Relaxed structures from a DFT study of cyclo[C(CH2CH3)(SiCl)CHCHCHCH] adsorbed on Ni/Si-terminated NiSi(111)

They can include metastable forms and reference structures, such as a clean host or a free molecule. Learned potentials proposed many of the starting structures, and made any amorphous part.

A slab (C7ClH9Ni42Si49), relaxed in rev-vdW-DF2 with the first 51 atoms held:
108
Lattice="12.2077 0 0 -3.6401 9.4845 0 0 0 27.5" pbc="T T F"
Si 10.925 0.632 6
Si 5.643 3.794 6
Si 0.36 6.955 6
Ni 10.224 2.833 6.214
Ni 4.942 5.995 6.214
Ni -0.341 9.156 6.214
Si 5.426 0.475 6.349
Si 0.144 3.637 6.349
Si 7.069 6.798 6.349
Si 1.746 1.488 6.425
Si 8.671 4.65 6.425
Si 3.389 7.811 6.425
Ni 3.874 2.291 6.56
Ni -1.409 5.453 6.56
Ni 5.516 8.614 6.56
Si 8.455 1.331 6.774
Si 3.172 4.492 6.774
Si -2.11 7.654 6.774
Ni 6.365 2.25 7.511
Ni 1.083 5.412 7.511
Ni 8.008 8.573 7.511
Ni -0.119 1.743 7.78
Ni 6.806 4.905 7.78
Ni 1.523 8.066 7.78
Si 9.998 2.662 8.517
Si 4.716 5.824 8.517
Si -0.567 8.985 8.517
Ni 2.372 1.702 8.731
Ni 9.297 4.863 8.731
Ni 4.015 8.025 8.731
Si 6.102 0.357 8.942
Si 4.499 2.505 8.866
Si 0.82 3.518 8.942
Si -0.783 5.667 8.866
Si 7.745 6.68 8.942
Si 6.142 8.828 8.866
Ni 8.229 1.16 9.077
Ni 2.947 4.321 9.077
Ni -2.336 7.483 9.077
Si 0.603 0.2 9.291
Si 7.528 3.361 9.291
Si 2.246 6.522 9.291
Ni 10.721 1.119 10.028
Ni 5.438 4.28 10.028
Ni 0.156 7.441 10.028
Ni 4.236 0.612 10.296
Ni -1.046 3.773 10.296
Ni 5.879 6.934 10.296
Si 2.147 1.531 11.033
Si 9.072 4.692 11.033
Si 3.789 7.854 11.033
Ni 6.723 0.567 11.201
Ni 1.439 3.735 11.245
Ni 8.357 6.878 11.259
Si 8.843 1.368 11.389
Si 3.59 4.529 11.433
Si -1.702 7.674 11.42
Si 6.807 8.704 11.412
Si 5.184 2.369 11.507
Si -0.116 5.541 11.488
Ni 0.388 0 11.576
Ni 7.319 3.19 11.584
Ni 2.021 6.337 11.59
Si -0.296 2.227 11.81
Si 6.553 5.389 11.795
Si 1.337 8.558 11.789
Ni -0.761 9.478 12.534
Ni 9.742 3.129 12.59
Ni 4.442 6.322 12.623
Ni 4.95 8.914 12.785
Ni 3.291 2.631 12.861
Ni -2.04 5.787 12.856
Si 6.584 0.289 13.585
Si 1.229 3.482 13.631
Si 8.115 6.555 13.619
Ni 7.458 8.846 13.635
Ni 5.836 2.607 13.719
Ni 0.397 5.7 13.727
Si 1.001 0.092 13.903
Si 9.55 1.17 13.878
Ni 6.315 5.159 14.004
Si 2.522 6.423 13.969
Si -1.086 7.58 14.024
Ni 1.113 8.233 13.979
Ni -0.454 1.871 14.061
Si 7.967 3.633 14.082
Si 4.184 4.396 14.053
Si 4.28 0.98 14.211
Si -1.183 4.134 14.275
Si 5.744 7.391 14.408
C 8.92 1.545 15.668
C 8.853 3.09 15.756
Si 7.004 8.847 15.835
H 7.975 1.044 15.916
C 10.336 3.513 15.948
C 11.139 2.182 16.032
C 10.137 1.113 16.512
H -0.142 2.252 16.62
H 8.227 3.441 16.594
H 10.464 4.193 16.805
Cl 8.309 7.926 17.189
C 9.905 1.152 18.031
H 7.83 0.458 18.101
H 9.653 2.19 18.317
H 5.392 8.643 18.255
C 8.813 0.204 18.526
H 10.859 0.916 18.534
H 8.724 0.248 19.62

A slab (C7ClH9Ni42Si49), relaxed in rev-vdW-DF2 with the first 51 atoms held:
108
Lattice="12.2077 0 0 -3.6401 9.4845 0 0 0 27.5" pbc="T T F"
Si 10.925 0.632 6
Si 5.643 3.794 6
Si 0.36 6.955 6
Ni 10.224 2.833 6.214
Ni 4.942 5.995 6.214
Ni -0.341 9.156 6.214
Si 5.426 0.475 6.349
Si 0.144 3.637 6.349
Si 7.069 6.798 6.349
Si 1.746 1.488 6.425
Si 8.671 4.65 6.425
Si 3.389 7.811 6.425
Ni 3.874 2.291 6.56
Ni -1.409 5.453 6.56
Ni 5.516 8.614 6.56
Si 8.455 1.331 6.774
Si 3.172 4.492 6.774
Si -2.11 7.654 6.774
Ni 6.365 2.25 7.511
Ni 1.083 5.412 7.511
Ni 8.008 8.573 7.511
Ni -0.119 1.743 7.78
Ni 6.806 4.905 7.78
Ni 1.523 8.066 7.78
Si 9.998 2.662 8.517
Si 4.716 5.824 8.517
Si -0.567 8.985 8.517
Ni 2.372 1.702 8.731
Ni 9.297 4.863 8.731
Ni 4.015 8.025 8.731
Si 6.102 0.357 8.942
Si 4.499 2.505 8.866
Si 0.82 3.518 8.942
Si -0.783 5.667 8.866
Si 7.745 6.68 8.942
Si 6.142 8.828 8.866
Ni 8.229 1.16 9.077
Ni 2.947 4.321 9.077
Ni -2.336 7.483 9.077
Si 0.603 0.2 9.291
Si 7.528 3.361 9.291
Si 2.246 6.522 9.291
Ni 10.721 1.119 10.028
Ni 5.438 4.28 10.028
Ni 0.156 7.441 10.028
Ni 4.236 0.612 10.296
Ni -1.046 3.773 10.296
Ni 5.879 6.934 10.296
Si 2.147 1.531 11.033
Si 9.072 4.692 11.033
Si 3.789 7.854 11.033
Ni 6.725 0.553 11.242
Ni 8.368 6.892 11.237
Si 8.867 1.331 11.418
Si 5.193 2.377 11.393
Ni 1.401 3.727 11.383
Si 3.544 4.5 11.409
Si -1.702 7.65 11.404
Si -0.077 5.558 11.479
Si 6.817 8.693 11.466
Ni 7.333 3.165 11.556
Ni 2.057 6.342 11.594
Ni -3.254 9.476 11.588
Si -0.313 2.183 11.754
Si 6.651 5.384 11.787
Si 1.302 8.549 11.777
Ni 9.795 3.116 12.527
Ni -0.817 9.436 12.528
Ni 4.475 6.254 12.586
Ni 3.339 2.553 12.782
Ni -1.961 5.782 12.849
Ni 4.916 8.911 12.832
Si 6.539 0.229 13.611
Ni 5.803 2.443 13.578
Si 8.191 6.591 13.639
Ni 7.352 8.815 13.699
Ni 0.611 5.806 13.763
Si 7.908 3.154 13.916
Si -0.846 4.056 13.909
Si 4.356 4.27 13.928
Si 9.493 1.196 14.041
Ni -0.509 1.792 13.954
Ni 6.506 4.981 14.012
Si 2.743 6.849 14.033
Si -1.096 7.555 14.05
Ni 1.032 8.305 13.96
Si -2.723 9.468 13.958
Si 1.512 2.882 14.094
Si 5.787 7.253 14.237
Si 4.184 0.984 14.252
Si 1.419 4.732 15.575
C 4.167 4.485 15.82
C 5.457 5.293 15.842
C 3.469 6.735 15.86
C 5.015 6.762 15.912
H 4.254 3.465 16.228
C 3.058 5.346 16.416
H 3.008 7.565 16.42
H 6.243 4.981 16.542
H 5.421 7.31 16.776
Cl -0.077 4.516 17.067
C 3.043 5.338 17.959
H 2.228 3.321 18.222
H 2.166 5.91 18.303
H 3.931 5.897 18.309
H 3.994 3.424 18.422
C 3.046 3.951 18.602
H 2.919 4.034 19.691

A slab (C7ClH9Ni42Si49), relaxed in rev-vdW-DF2 with the first 51 atoms held:
108
Lattice="12.2077 0 0 -3.6401 9.4845 0 0 0 27.5" pbc="T T F"
Si 10.925 0.632 6
Si 5.643 3.794 6
Si 0.36 6.955 6
Ni 10.224 2.833 6.214
Ni 4.942 5.995 6.214
Ni -0.341 9.156 6.214
Si 5.426 0.475 6.349
Si 0.144 3.637 6.349
Si 7.069 6.798 6.349
Si 1.746 1.488 6.425
Si 8.671 4.65 6.425
Si 3.389 7.811 6.425
Ni 3.874 2.291 6.56
Ni -1.409 5.453 6.56
Ni 5.516 8.614 6.56
Si 8.455 1.331 6.774
Si 3.172 4.492 6.774
Si -2.11 7.654 6.774
Ni 6.365 2.25 7.511
Ni 1.083 5.412 7.511
Ni 8.008 8.573 7.511
Ni -0.119 1.743 7.78
Ni 6.806 4.905 7.78
Ni 1.523 8.066 7.78
Si 9.998 2.662 8.517
Si 4.716 5.824 8.517
Si -0.567 8.985 8.517
Ni 2.372 1.702 8.731
Ni 9.297 4.863 8.731
Ni 4.015 8.025 8.731
Si 6.102 0.357 8.942
Si 4.499 2.505 8.866
Si 0.82 3.518 8.942
Si -0.783 5.667 8.866
Si 7.745 6.68 8.942
Si 6.142 8.828 8.866
Ni 8.229 1.16 9.077
Ni 2.947 4.321 9.077
Ni -2.336 7.483 9.077
Si 0.603 0.2 9.291
Si 7.528 3.361 9.291
Si 2.246 6.522 9.291
Ni 10.721 1.119 10.028
Ni 5.438 4.28 10.028
Ni 0.156 7.441 10.028
Ni 4.236 0.612 10.296
Ni -1.046 3.773 10.296
Ni 5.879 6.934 10.296
Si 2.147 1.531 11.033
Si 9.072 4.692 11.033
Si 3.789 7.854 11.033
Ni 6.726 0.546 11.206
Ni 8.349 6.887 11.248
Ni 1.432 3.751 11.314
Si 8.855 1.33 11.417
Si 5.164 2.374 11.445
Si 3.566 4.545 11.417
Si -0.107 5.568 11.425
Si -1.712 7.643 11.395
Si 6.809 8.702 11.465
Ni 0.391 0.002 11.578
Ni 7.302 3.151 11.565
Ni 2.065 6.367 11.607
Si -0.32 2.216 11.787
Si 6.637 5.367 11.792
Si 1.306 8.549 11.796
Ni 9.775 3.117 12.517
Ni -0.78 9.431 12.525
Ni 4.53 6.295 12.605
Ni 3.325 2.585 12.854
Ni -1.963 5.744 12.858
Ni 4.914 8.896 12.903
Si 6.544 0.402 13.536
Ni 0.595 5.462 13.615
Si 8.223 6.514 13.628
Ni 5.705 2.499 13.691
Si 1.305 3.28 13.677
Ni 7.419 8.847 13.658
Si 0.968 0.093 13.947
Si 7.871 3.156 13.916
Si 9.524 1.234 14.046
Ni -0.497 1.839 13.99
Si 4.209 4.404 13.991
Ni 6.43 4.958 14.027
Si -1.158 7.568 13.979
Ni 1.055 8.092 14.027
Si 3.253 7.517 14.053
Si -1.071 4.044 14.213
Si 4.156 0.875 14.271
Si 5.994 7.251 14.262
Si 1.229 6.217 15.556
C 3.842 4.803 15.812
C 5.308 5.281 15.861
C 3.765 7.181 15.896
C 5.253 6.81 15.956
H 3.677 3.829 16.299
C 2.976 5.943 16.386
H 3.516 8.095 16.463
H 5.976 4.768 16.562
H 5.8 7.22 16.82
Cl -0.199 6.335 17.111
C 2.953 5.878 17.93
H 1.471 4.276 18.107
H 3.148 3.736 18.344
H 3.984 6.061 18.285
H 2.346 6.717 18.308
C 2.446 4.564 18.525
H 2.327 4.656 19.614

A slab (C7ClH9Ni42Si49), relaxed in rev-vdW-DF2 with the first 51 atoms held:
108
Lattice="12.2077 0 0 -3.6401 9.4845 0 0 0 27.5" pbc="T T F"
Si 10.925 0.632 6
Si 5.643 3.794 6
Si 0.36 6.955 6
Ni 10.224 2.833 6.214
Ni 4.942 5.995 6.214
Ni -0.341 9.156 6.214
Si 5.426 0.475 6.349
Si 0.144 3.637 6.349
Si 7.069 6.798 6.349
Si 1.746 1.488 6.425
Si 8.671 4.65 6.425
Si 3.389 7.811 6.425
Ni 3.874 2.291 6.56
Ni -1.409 5.453 6.56
Ni 5.516 8.614 6.56
Si 8.455 1.331 6.774
Si 3.172 4.492 6.774
Si -2.11 7.654 6.774
Ni 6.365 2.25 7.511
Ni 1.083 5.412 7.511
Ni 8.008 8.573 7.511
Ni -0.119 1.743 7.78
Ni 6.806 4.905 7.78
Ni 1.523 8.066 7.78
Si 9.998 2.662 8.517
Si 4.716 5.824 8.517
Si -0.567 8.985 8.517
Ni 2.372 1.702 8.731
Ni 9.297 4.863 8.731
Ni 4.015 8.025 8.731
Si 6.102 0.357 8.942
Si 4.499 2.505 8.866
Si 0.82 3.518 8.942
Si -0.783 5.667 8.866
Si 7.745 6.68 8.942
Si 6.142 8.828 8.866
Ni 8.229 1.16 9.077
Ni 2.947 4.321 9.077
Ni -2.336 7.483 9.077
Si 0.603 0.2 9.291
Si 7.528 3.361 9.291
Si 2.246 6.522 9.291
Ni 10.721 1.119 10.028
Ni 5.438 4.28 10.028
Ni 0.156 7.441 10.028
Ni 4.236 0.612 10.296
Ni -1.046 3.773 10.296
Ni 5.879 6.934 10.296
Si 2.147 1.531 11.033
Si 9.072 4.692 11.033
Si 3.789 7.854 11.033
Ni 1.443 3.727 11.215
Ni 6.692 0.572 11.278
Ni 8.347 6.887 11.272
Si 8.857 1.331 11.443
Si 5.181 2.384 11.449
Si 3.567 4.501 11.384
Si -1.706 7.637 11.423
Si 6.806 8.71 11.444
Ni 7.325 3.141 11.515
Si -0.098 5.523 11.521
Ni 0.391 0.001 11.581
Ni 2.036 6.346 11.612
Si -0.3 2.23 11.778
Si 6.611 5.366 11.778
Si 1.324 8.539 11.775
Ni 4.465 6.268 12.53
Ni -0.802 9.438 12.53
Ni 9.766 3.101 12.638
Ni 3.299 2.583 12.813
Ni 4.911 8.941 12.812
Ni -1.987 5.748 12.88
Ni 5.818 2.526 13.641
Si 1.308 3.471 13.616
Ni 7.393 8.793 13.649
Si 8.16 6.567 13.667
Si 7.856 3.477 13.784
Ni 0.487 5.69 13.768
Si 4.211 4.329 13.936
Ni 1.124 8.173 13.943
Si 4.328 0.889 14.047
Ni -0.443 1.839 13.956
Ni 6.338 5.092 13.967
Si -1.067 7.542 14.049
Si -2.699 9.482 13.951
Si 6.717 0.214 14.11
Si 9.581 1.113 14.104
Si 2.635 6.454 14.096
Si -1.029 4.046 14.28
Si 5.735 7.312 14.25
C 8.729 1.206 15.886
Si 4.079 7.124 15.924
C 7.346 0.498 15.95
H 8.665 2.29 16.1
H 6.6 1.18 16.399
C 9.568 0.497 16.891
C 3.886 8.759 16.916
H 1.041 9.15 16.881
H 10.591 0.801 17.12
H 1.337 7.414 17.088
Cl 4.3 5.604 17.36
C 5.281 8.947 17.456
C 1.412 8.393 17.591
C 2.838 8.689 18.042
H 5.697 8.288 18.222
H 0.726 8.378 18.451
H 6.511 0.173 18.576
H 3.159 7.924 18.768

A slab (C7ClH9Ni42Si49), relaxed in rev-vdW-DF2 with the first 51 atoms held:
108
Lattice="12.2077 0 0 -3.6401 9.4845 0 0 0 27.5" pbc="T T F"
Si 10.925 0.632 6
Si 5.643 3.794 6
Si 0.36 6.955 6
Ni 10.224 2.833 6.214
Ni 4.942 5.995 6.214
Ni -0.341 9.156 6.214
Si 5.426 0.475 6.349
Si 0.144 3.637 6.349
Si 7.069 6.798 6.349
Si 1.746 1.488 6.425
Si 8.671 4.65 6.425
Si 3.389 7.811 6.425
Ni 3.874 2.291 6.56
Ni -1.409 5.453 6.56
Ni 5.516 8.614 6.56
Si 8.455 1.331 6.774
Si 3.172 4.492 6.774
Si -2.11 7.654 6.774
Ni 6.365 2.25 7.511
Ni 1.083 5.412 7.511
Ni 8.008 8.573 7.511
Ni -0.119 1.743 7.78
Ni 6.806 4.905 7.78
Ni 1.523 8.066 7.78
Si 9.998 2.662 8.517
Si 4.716 5.824 8.517
Si -0.567 8.985 8.517
Ni 2.372 1.702 8.731
Ni 9.297 4.863 8.731
Ni 4.015 8.025 8.731
Si 6.102 0.357 8.942
Si 4.499 2.505 8.866
Si 0.82 3.518 8.942
Si -0.783 5.667 8.866
Si 7.745 6.68 8.942
Si 6.142 8.828 8.866
Ni 8.229 1.16 9.077
Ni 2.947 4.321 9.077
Ni -2.336 7.483 9.077
Si 0.603 0.2 9.291
Si 7.528 3.361 9.291
Si 2.246 6.522 9.291
Ni 10.721 1.119 10.028
Ni 5.438 4.28 10.028
Ni 0.156 7.441 10.028
Ni 4.236 0.612 10.296
Ni -1.046 3.773 10.296
Ni 5.879 6.934 10.296
Si 2.147 1.531 11.033
Si 9.072 4.692 11.033
Si 3.789 7.854 11.033
Ni 6.726 0.547 11.219
Ni 1.443 3.732 11.205
Ni 8.348 6.88 11.26
Si 8.866 1.36 11.4
Si 3.567 4.524 11.394
Si -1.71 7.671 11.413
Si 5.165 2.366 11.473
Si -0.101 5.528 11.512
Si 6.808 8.706 11.468
Ni 0.376 0.007 11.585
Ni 7.295 3.145 11.553
Ni 2.034 6.353 11.585
Si -0.292 2.234 11.787
Si 1.29 8.561 11.786
Si 6.612 5.37 11.862
Ni 9.825 3.159 12.514
Ni -0.829 9.474 12.549
Ni 4.452 6.279 12.616
Ni 3.301 2.607 12.833
Ni 4.887 8.976 12.822
Ni -1.996 5.796 12.871
Si 6.499 0.267 13.616
Si 1.302 3.498 13.599
Si 8.154 6.656 13.649
Ni 0.53 5.775 13.73
Ni 7.336 8.872 13.7
Ni 5.758 2.539 13.771
Si 7.943 3.31 13.791
Si 0.907 0.092 13.951
Si 9.493 1.268 14.002
Ni -0.509 1.91 13.981
Si 4.196 4.354 13.967
Si -1.111 7.586 14.048
Ni 1.03 8.317 13.976
Si 2.653 6.785 14.079
Si -1.011 4.136 14.222
Ni 6.461 5.07 14.177
Si 5.713 7.37 14.247
Si 4.116 1 14.31
Si 6.051 3.376 15.805
C 3.692 4.816 15.789
C 3.541 6.363 15.768
C 4.994 6.892 15.932
H 2.778 4.288 16.1
C 5.856 5.632 16.213
H 2.899 6.729 16.587
C 4.892 4.543 16.719
H 5.068 7.65 16.729
H 6.752 5.813 16.819
Cl 7.602 2.748 17.079
C 4.491 4.516 18.197
H 3.732 5.307 18.343
H 3.97 3.562 18.392
H 6.122 5.68 19.067
H 6.357 3.924 19.183
C 5.605 4.721 19.222
H 5.181 4.738 20.236

A slab (C7ClH9Ni42Si49), relaxed in rev-vdW-DF2 with the first 51 atoms held:
108
Lattice="12.2077 0 0 -3.6401 9.4845 0 0 0 27.5" pbc="T T F"
Si 10.925 0.632 6
Si 5.643 3.794 6
Si 0.36 6.955 6
Ni 10.224 2.833 6.214
Ni 4.942 5.995 6.214
Ni -0.341 9.156 6.214
Si 5.426 0.475 6.349
Si 0.144 3.637 6.349
Si 7.069 6.798 6.349
Si 1.746 1.488 6.425
Si 8.671 4.65 6.425
Si 3.389 7.811 6.425
Ni 3.874 2.291 6.56
Ni -1.409 5.453 6.56
Ni 5.516 8.614 6.56
Si 8.455 1.331 6.774
Si 3.172 4.492 6.774
Si -2.11 7.654 6.774
Ni 6.365 2.25 7.511
Ni 1.083 5.412 7.511
Ni 8.008 8.573 7.511
Ni -0.119 1.743 7.78
Ni 6.806 4.905 7.78
Ni 1.523 8.066 7.78
Si 9.998 2.662 8.517
Si 4.716 5.824 8.517
Si -0.567 8.985 8.517
Ni 2.372 1.702 8.731
Ni 9.297 4.863 8.731
Ni 4.015 8.025 8.731
Si 6.102 0.357 8.942
Si 4.499 2.505 8.866
Si 0.82 3.518 8.942
Si -0.783 5.667 8.866
Si 7.745 6.68 8.942
Si 6.142 8.828 8.866
Ni 8.229 1.16 9.077
Ni 2.947 4.321 9.077
Ni -2.336 7.483 9.077
Si 0.603 0.2 9.291
Si 7.528 3.361 9.291
Si 2.246 6.522 9.291
Ni 10.721 1.119 10.028
Ni 5.438 4.28 10.028
Ni 0.156 7.441 10.028
Ni 4.236 0.612 10.296
Ni -1.046 3.773 10.296
Ni 5.879 6.934 10.296
Si 2.147 1.531 11.033
Si 9.072 4.692 11.033
Si 3.789 7.854 11.033
Ni 6.734 0.577 11.239
Ni 1.434 3.734 11.245
Ni 8.376 6.873 11.191
Si 8.868 1.379 11.449
Si 3.583 4.467 11.426
Si -1.707 7.659 11.423
Si -0.129 5.535 11.482
Si 6.83 8.697 11.452
Ni 0.389 0.007 11.577
Si 5.228 2.366 11.568
Ni 7.354 3.198 11.622
Ni 2.024 6.323 11.576
Si -0.285 2.225 11.749
Si 6.585 5.391 11.75
Si 1.313 8.539 11.76
Ni 4.457 6.279 12.536
Ni 9.802 3.144 12.632
Ni -0.794 9.448 12.55
Ni 4.95 8.906 12.777
Ni 3.339 2.571 12.893
Ni -2.042 5.724 12.906
Si 8.147 6.701 13.529
Si 6.551 0.135 13.569
Si 1.286 3.388 13.643
Ni 0.456 5.654 13.677
Ni 7.349 8.852 13.719
Ni -0.461 1.806 13.909
Ni 5.93 2.442 13.911
Ni 6.32 5.113 13.91
Si 2.578 6.349 13.941
Ni 1.133 8.154 13.945
Si 9.525 1.2 14.019
Si -1.055 7.527 14.024
Si -2.699 9.471 13.955
Si 8.358 4.221 14.051
Si 4.213 4.356 14.057
Si 5.762 7.294 14.244
Si 4.237 0.895 14.252
Si -1.01 4.048 14.322
Si 7.64 1.742 15.393
C 8.886 4.205 15.927
C 10.425 4.157 16.097
H 8.479 5.163 16.29
H -1.375 5.09 16.53
Cl 7.275 0.015 16.613
C 8.29 3.021 16.729
C 10.651 2.97 16.978
H 6.346 3.868 17.132
C 9.497 2.377 17.339
H -0.562 2.644 17.288
C 7.168 3.409 17.709
H 9.423 1.498 17.982
H 6.758 2.49 18.16
H 8.005 5.31 18.415
C 7.623 4.36 18.819
H 8.422 3.911 19.427
H 6.782 4.601 19.485
